Relaxed structures from a DFT study of an O vacancy near the interface of SiO2 on GaN(1-100)

They can include metastable forms and reference structures, such as a clean host or a free molecule. Learned potentials proposed many of the starting structures, and made any amorphous part.

A periodic cell (Ga80H4N80O69Si35, charge +1, net moment 1 μB), relaxed in HSE06:
268
Lattice="12.7344 0 0 0 10.3688 0 -0.7418 0.9081 25.2844" pbc="T T T"
N 10.88 4.693 0.487
N 4.559 4.826 0.604
Ga 1.333 8.128 0.583
N 4.55 10.001 0.629
N 1.226 10.151 0.58
Ga 4.561 2.849 0.688
N 7.702 4.628 0.702
N 1.368 4.811 0.704
Ga 10.914 7.871 0.749
Ga 7.725 8.041 0.652
Ga 4.51 8.056 0.722
N 10.828 9.828 0.737
Ga 1.4 2.887 0.78
N 7.713 10.026 0.841
Ga 10.935 2.853 0.908
Ga 7.713 2.729 0.952
Ga 2.913 0.315 1.531
Ga 12.491 5.477 1.534
Ga 6.141 5.44 1.628
Ga 9.284 5.382 1.583
Ga 2.966 5.525 1.576
N 6.136 7.394 1.621
N 12.555 7.409 1.643
N 2.882 7.475 1.624
Ga 9.315 0.184 1.741
Ga 12.43 0.232 1.67
Ga 6.086 0.259 1.714
N 9.396 2.138 1.729
N 12.51 2.204 1.679
N 2.981 2.252 1.658
N 9.296 7.313 1.652
N 6.074 2.2 1.758
N 2.958 4.832 3.409
N 9.33 4.772 3.432
N 12.492 4.809 3.388
N 2.932 10.017 3.389
Ga 2.97 2.869 3.485
Ga 12.511 2.858 3.524
N 6.134 4.808 3.462
Ga 6.132 8.012 3.477
Ga 9.321 7.978 3.495
Ga 12.521 8.016 3.485
Ga 2.925 8.059 3.464
N 9.325 9.937 3.539
N 6.115 9.964 3.511
N 12.491 9.976 3.476
Ga 9.343 2.826 3.565
Ga 6.113 2.854 3.553
Ga 7.716 0.23 4.426
Ga 10.919 0.232 4.44
Ga 1.366 0.265 4.377
Ga 4.509 0.255 4.391
N 1.372 2.222 4.392
N 4.526 2.211 4.431
N 7.733 2.192 4.418
N 10.935 2.191 4.438
Ga 7.734 5.427 4.391
Ga 10.923 5.432 4.377
Ga 1.36 5.451 4.356
Ga 4.532 5.457 4.385
N 1.364 7.4 4.416
N 4.52 7.406 4.385
N 7.722 7.374 4.405
N 10.93 7.377 4.403
Ga 1.367 2.848 6.239
N 1.359 4.803 6.194
N 4.548 4.806 6.216
N 7.746 4.79 6.221
N 10.925 4.794 6.213
Ga 4.533 8.028 6.241
N 1.368 9.986 6.207
N 4.529 9.98 6.216
N 7.732 9.97 6.247
Ga 4.544 2.85 6.256
Ga 7.741 2.836 6.261
Ga 10.923 2.841 6.272
Ga 1.371 8.03 6.259
Ga 7.733 8.016 6.252
Ga 10.938 8.014 6.257
N 10.929 9.967 6.253
N 2.953 2.204 7.144
N 6.145 2.201 7.149
Ga 2.95 5.442 7.14
Ga 6.148 5.434 7.145
N 9.34 7.379 7.15
Ga 6.125 10.612 7.142
N 9.329 2.198 7.176
N 12.515 2.2 7.155
Ga 9.337 5.427 7.159
Ga 12.513 5.436 7.156
N -0.205 7.388 7.199
N 2.952 7.394 7.192
N 6.127 7.385 7.151
Ga -0.21 10.612 7.163
Ga 2.95 10.617 7.155
Ga 9.331 10.609 7.162
Ga -0.224 2.84 8.989
Ga 2.962 2.842 8.971
Ga 6.158 2.844 8.985
Ga 9.333 2.837 9.024
N -0.222 4.797 8.99
N 2.953 4.8 8.965
N 6.164 4.798 8.978
N 9.347 4.788 8.992
Ga 6.133 8.02 8.997
Ga 9.36 8.019 8.988
N -0.206 9.97 8.987
N 2.956 9.976 8.978
N 6.134 9.971 8.961
N 9.341 9.975 8.984
Ga -0.183 8.021 9.06
Ga 2.955 8.03 9.055
N 7.753 7.362 9.849
N 1.371 2.182 9.859
N 4.565 2.19 9.863
N 7.731 2.214 9.942
N 10.929 2.204 9.934
Ga 4.556 5.444 9.873
Ga 7.761 5.41 9.931
Ga 10.926 5.416 9.95
Ga 1.37 5.459 9.91
N 10.947 7.371 9.942
Ga 1.38 10.585 9.934
Ga 4.547 10.598 9.903
Ga 7.725 10.627 9.867
Ga 10.94 10.611 9.904
N 4.547 7.394 9.972
N 1.399 7.404 10.072
Ga 1.385 2.872 11.641
Ga 7.772 8.037 11.637
Ga 4.561 2.848 11.666
N 1.367 4.836 11.716
N 4.566 4.805 11.671
N 4.535 9.962 11.718
N 7.72 9.981 11.661
N 10.95 9.956 11.716
Ga 7.716 2.836 11.807
Ga 10.947 2.85 11.779
N 7.788 4.778 11.785
N 10.911 4.798 11.798
Ga 4.578 8.028 11.839
Ga 10.96 8.007 11.77
N 1.388 9.935 11.754
Ga 1.414 8.017 12.015
N 2.96 2.227 12.518
N -0.155 2.149 12.613
N 9.341 2.147 12.63
Ga 6.15 5.38 12.646
N 6.253 7.335 12.598
N 9.321 7.423 12.637
Ga 9.325 10.582 12.581
N 6.101 2.141 12.718
Ga -0.21 5.369 12.748
Ga 2.991 5.415 12.651
Ga -0.2 10.548 12.688
Ga 6.136 10.547 12.659
Ga 2.965 10.616 12.714
Ga 9.343 5.443 12.8
N -0.239 7.324 12.903
N 3.106 7.376 13.092
H 9.362 2.418 13.613
O 2.911 4.447 14.147
Si 0.063 2.763 14.244
Si 2.918 2.864 14.16
O -0.177 4.339 14.248
O 6.004 4.408 14.171
Si 6.378 7.966 14.244
Si 9.219 8.181 14.244
O 6.098 9.534 14.176
O 9.162 9.773 14.175
H 2.894 10.271 14.195
Si 5.777 2.84 14.325
O -0.226 9.613 14.258
Si 12.15 8.079 14.511
O 9.457 5.033 14.575
O 1.533 2.311 14.786
O 4.296 2.35 14.813
O 5.215 7.076 14.928
Si 3.643 7.491 14.871
O 7.833 7.601 14.878
O 10.606 7.754 14.926
O 11.711 1.913 15.073
O 6.703 2.177 15.438
O 3.709 8.911 15.694
O 2.847 6.457 15.811
O 0.161 7.4 15.762
Si 9.372 4.706 16.143
O 7.907 4.174 16.533
Si 11.373 2.284 16.6
O 10.363 3.503 16.552
Si 7.249 2.753 16.84
O 9.694 5.848 17.236
O 8.186 1.526 17.255
Si 3.946 9.125 17.3
O 10.745 1.017 17.365
O -0.015 2.721 17.358
Si 2.804 6.387 17.438
Si 0.13 7.574 17.382
O 0.477 9.131 17.625
O 2.866 10.263 17.707
O 1.269 6.554 17.915
O 6.223 3.051 18.038
O 3.663 7.662 17.959
O 5.354 9.577 17.993
O 3.419 5.038 18.072
Si 9.373 1.099 18.209
O 11.518 7.297 18.209
Si 1.51 9.952 18.533
Si 10.156 6.535 18.608
O 9.107 10.037 18.823
Si 0.451 2.462 18.878
O 0.849 0.923 19.095
O 1.676 3.416 19.146
O 8.944 7.498 19.066
Si 3.104 4.061 19.331
O 9.499 2.233 19.358
Si 5.77 2.616 19.516
O 4.186 2.889 19.527
Si 5.723 9.889 19.564
O 1.929 8.992 19.745
O 6.125 1.07 19.75
Si 8.624 8.879 19.806
O 12.019 2.844 19.915
O 10.462 5.631 19.951
O 7.023 9.03 20.059
Si 10.607 2.391 20.517
O 4.418 9.658 20.507
O 6.494 3.436 20.726
O 3.045 4.881 20.711
Si 3.035 8.911 20.898
O 9.578 8.971 21.142
O 10.77 0.963 21.226
O 8.191 5.401 21.174
O 5.487 5.811 21.159
O 3.424 7.397 21.169
Si 9.783 5.118 21.332
O 10.083 3.536 21.525
Si 6.72 4.823 21.514
Si 3.908 5.937 21.526
O -0.456 9.163 21.698
Si 10.795 9.825 21.787
O 2.241 9.488 22.18
O 10.363 5.756 22.75
Si 0.739 9.527 22.774
O 6.702 4.742 23.143
O 3.574 5.694 23.106
O 0.507 11.118 23.106
O 10.563 10.002 23.383
O 5.639 11.149 23.803
O 8.476 0.957 23.853
O 8.299 6.625 23.995
Si 9.895 6.428 24.149
O 0.615 8.641 24.107
Si 4.101 1.233 24.249
O 5.645 6.865 24.157
O 11.139 1.981 24.306
Si 6.907 5.886 24.251
Si 4.049 6.596 24.342
Si 10.009 11.15 24.321
Si 0.075 1.623 24.354
O 3.954 2.822 24.421
O 0.738 3.063 24.415
H 7.163 8.796 24.421
Si 7.017 1.276 24.512
O 10.546 7.814 24.519
O 3.435 8.053 24.467
O 7.048 2.849 24.645
H 0.635 5.998 25.007

A periodic cell (Ga80H4N80O69Si35), relaxed in HSE06:
268
Lattice="12.7344 0 0 0 10.3688 0 -0.7418 0.9081 25.2844" pbc="T T T"
N 10.883 4.712 0.419
Ga 10.877 2.734 0.595
N 4.557 4.818 0.628
Ga 1.389 8.046 0.63
N 10.817 9.896 0.633
N 1.473 10.029 0.63
Ga 1.397 2.787 0.701
N 7.704 4.597 0.695
N 1.382 4.74 0.682
Ga 10.915 7.943 0.653
Ga 7.711 8.007 0.698
Ga 4.56 2.854 0.793
Ga 4.531 8.031 0.837
Ga 7.697 2.675 0.914
N 4.555 9.978 0.856
N 7.649 9.972 0.892
Ga 12.502 0.236 1.478
Ga 9.322 5.36 1.543
Ga 12.47 5.424 1.475
N 12.488 2.186 1.562
Ga 2.956 5.461 1.607
N 9.325 7.309 1.621
N 12.533 7.379 1.588
Ga 9.305 0.204 1.704
N 2.962 2.224 1.718
N 9.367 2.15 1.71
Ga 6.155 5.404 1.652
N 6.144 7.347 1.698
N 2.902 7.398 1.697
Ga 2.959 0.272 1.752
Ga 6.103 0.253 1.82
N 6.08 2.193 1.822
N 12.491 4.781 3.35
Ga 12.493 2.816 3.41
N 2.958 4.802 3.449
N 9.334 4.769 3.414
Ga 12.516 8.006 3.426
N 12.509 9.97 3.368
Ga 2.952 2.849 3.524
Ga 9.346 2.814 3.508
N 6.139 4.788 3.494
Ga 2.926 8.01 3.521
Ga 6.144 7.99 3.529
Ga 9.334 7.966 3.461
N 9.329 9.925 3.511
N 2.946 9.966 3.542
Ga 6.128 2.838 3.598
N 6.127 9.941 3.605
Ga 1.336 5.422 4.345
Ga 10.93 5.413 4.343
Ga 1.326 0.243 4.383
Ga 7.75 0.22 4.445
Ga 10.941 0.218 4.368
N 1.333 2.2 4.385
N 7.755 2.18 4.441
N 10.939 2.176 4.399
Ga 4.538 5.433 4.406
Ga 7.755 5.413 4.388
N 1.335 7.373 4.421
N 4.529 7.377 4.435
N 7.75 7.358 4.421
N 10.94 7.364 4.385
Ga 4.529 0.238 4.472
N 4.525 2.192 4.467
Ga 1.348 2.83 6.222
Ga 10.927 2.823 6.228
N 1.353 4.786 6.196
N 4.55 4.789 6.244
N 7.752 4.779 6.23
N 10.927 4.781 6.196
Ga 10.943 8.003 6.229
N 1.352 9.968 6.222
N 10.938 9.959 6.214
Ga 4.544 2.835 6.279
Ga 7.754 2.824 6.264
Ga 1.357 8.012 6.255
Ga 4.537 8.01 6.274
Ga 7.748 8.003 6.257
N 4.537 9.96 6.286
N 7.747 9.956 6.271
N 2.938 2.19 7.147
Ga 2.941 5.426 7.139
Ga 9.347 5.415 7.15
Ga 12.506 5.421 7.146
N 6.154 2.19 7.166
N 9.345 2.187 7.177
N 12.503 2.187 7.154
Ga 6.157 5.421 7.152
N 2.941 7.379 7.204
N 6.141 7.371 7.17
N 9.356 7.367 7.155
N 12.521 7.373 7.204
Ga 2.936 10.603 7.165
Ga 6.143 10.601 7.164
Ga 9.352 10.599 7.151
Ga 12.511 10.6 7.157
Ga -0.231 2.831 8.978
Ga 2.954 2.831 8.968
Ga 6.161 2.835 8.992
Ga 9.337 2.829 9.015
N -0.226 4.789 8.99
N 2.95 4.79 8.972
N 6.167 4.789 8.993
N 9.349 4.78 8.994
Ga 6.139 8.01 9.007
Ga 9.366 8.011 8.984
N -0.213 9.96 8.989
N 2.95 9.965 8.993
N 6.141 9.96 8.986
N 9.348 9.967 8.984
Ga -0.188 8.012 9.055
Ga 2.95 8.02 9.059
N 1.362 2.174 9.858
N 4.561 2.181 9.866
N 7.737 2.207 9.95
N 10.927 2.196 9.937
Ga 4.553 5.435 9.875
Ga 7.766 5.401 9.934
Ga 10.925 5.409 9.947
Ga 1.366 5.45 9.906
N 7.762 7.354 9.86
Ga 1.372 10.577 9.933
Ga 4.546 10.589 9.906
Ga 7.735 10.619 9.871
Ga 10.939 10.605 9.905
N 4.545 7.386 9.98
N 10.947 7.363 9.95
N 1.394 7.396 10.078
Ga 1.377 2.868 11.634
Ga 7.775 8.032 11.643
Ga 4.555 2.842 11.665
N 1.363 4.831 11.716
N 4.562 4.799 11.678
N 4.532 9.955 11.726
N 7.723 9.976 11.67
N 10.948 9.951 11.72
Ga 7.715 2.83 11.811
Ga 10.94 2.846 11.772
N 7.789 4.773 11.797
N 10.906 4.794 11.8
Ga 4.577 8.02 11.845
Ga 10.959 8.003 11.771
N 1.384 9.929 11.757
Ga 1.411 8.01 12.012
N 2.951 2.223 12.514
N -0.164 2.145 12.605
N 9.338 2.143 12.636
Ga 6.148 5.373 12.649
N 6.254 7.33 12.606
N 9.324 7.421 12.647
Ga 9.326 10.579 12.588
N 6.094 2.136 12.723
Ga -0.213 5.368 12.744
Ga 2.985 5.407 12.656
Ga -0.203 10.544 12.687
Ga 6.135 10.542 12.66
Ga 2.96 10.611 12.713
Ga 9.345 5.441 12.809
N -0.24 7.323 12.906
N 3.107 7.366 13.106
H 9.368 2.413 13.619
Si 0.043 2.761 14.233
Si 2.897 2.855 14.156
O -0.176 4.34 14.243
O 2.886 4.439 14.153
O 5.988 4.402 14.176
Si 6.382 7.964 14.249
O 6.103 9.533 14.181
O 9.167 9.772 14.184
H 2.886 10.273 14.195
Si 5.758 2.834 14.328
Si 9.225 8.179 14.251
O -0.226 9.616 14.261
Si 12.155 8.079 14.511
O 9.479 5.059 14.591
O 1.509 2.292 14.77
O 4.275 2.346 14.812
O 5.222 7.076 14.94
Si 3.648 7.484 14.884
O 7.837 7.602 14.885
O 10.613 7.757 14.935
O 11.649 1.941 15.045
O 6.671 2.164 15.446
O 3.71 8.914 15.689
O 2.871 6.449 15.845
O 0.177 7.4 15.757
Si 9.374 4.739 16.161
O 7.914 4.158 16.497
Si 11.384 2.326 16.586
O 10.402 3.572 16.598
Si 7.284 2.729 16.823
O 8.269 1.517 17.154
O 0.058 2.745 17.238
O 9.62 5.896 17.261
Si 3.934 9.16 17.292
O 10.8 1.068 17.406
Si 0.131 7.589 17.377
Si 2.813 6.415 17.475
O 0.458 9.156 17.599
O 2.846 10.298 17.673
O 1.271 6.579 17.927
O 3.646 7.712 17.969
O 5.333 9.604 18.005
O 6.321 2.991 18.073
Si 9.391 1.115 18.198
O 3.459 5.104 18.155
O 11.514 7.295 18.185
Si 1.485 10.001 18.497
Si 10.148 6.56 18.628
Si 0.463 2.525 18.782
O 9.074 10.059 18.801
O 0.838 0.986 19.039
O 1.685 3.471 19.087
O 8.992 7.551 19.154
O 9.452 2.262 19.338
Si 3.138 4.032 19.334
O 4.184 2.817 19.39
Si 5.768 2.573 19.52
Si 5.689 9.852 19.595
O 11.988 2.979 19.728
O 1.878 9.058 19.725
O 6.079 1.03 19.816
O 10.461 5.629 19.939
Si 8.623 8.942 19.854
O 7.009 9.017 20.064
Si 10.648 2.432 20.418
O 4.384 9.554 20.524
O 6.417 3.418 20.745
O 3.146 4.677 20.805
Si 2.99 8.776 20.838
O 3.354 7.226 20.875
O 10.978 0.959 20.953
O 8.188 5.33 21.145
O 5.499 5.811 21.241
O 9.516 9.146 21.209
Si 9.789 5.101 21.324
O 10.145 3.528 21.482
Si 6.72 4.786 21.545
Si 3.899 5.885 21.524
O -0.576 9.086 21.817
Si 10.791 9.973 21.804
O 2.195 9.137 22.191
O 10.345 5.787 22.715
Si 0.706 9.321 22.815
O 3.473 5.809 23.095
O 0.623 10.923 23.122
O 6.752 4.678 23.167
O 10.561 10.513 23.306
O 8.145 11.04 23.829
O 5.274 11.047 23.921
O 8.266 6.63 23.964
Si 9.871 6.483 24.11
O 5.618 6.795 24.126
O 0.596 8.461 24.167
Si 9.683 1.051 24.281
Si 1.324 1.31 24.342
Si 6.904 5.856 24.255
O 9.995 2.62 24.368
O 0.873 2.851 24.394
Si 4.029 6.611 24.372
O 10.44 7.941 24.37
Si 6.747 1.138 24.525
Si 3.802 1.254 24.502
O 3.938 2.857 24.53
O 3.477 8.089 24.545
H 6.995 8.72 24.468
O 6.823 2.712 24.644
H 0.68 5.978 25
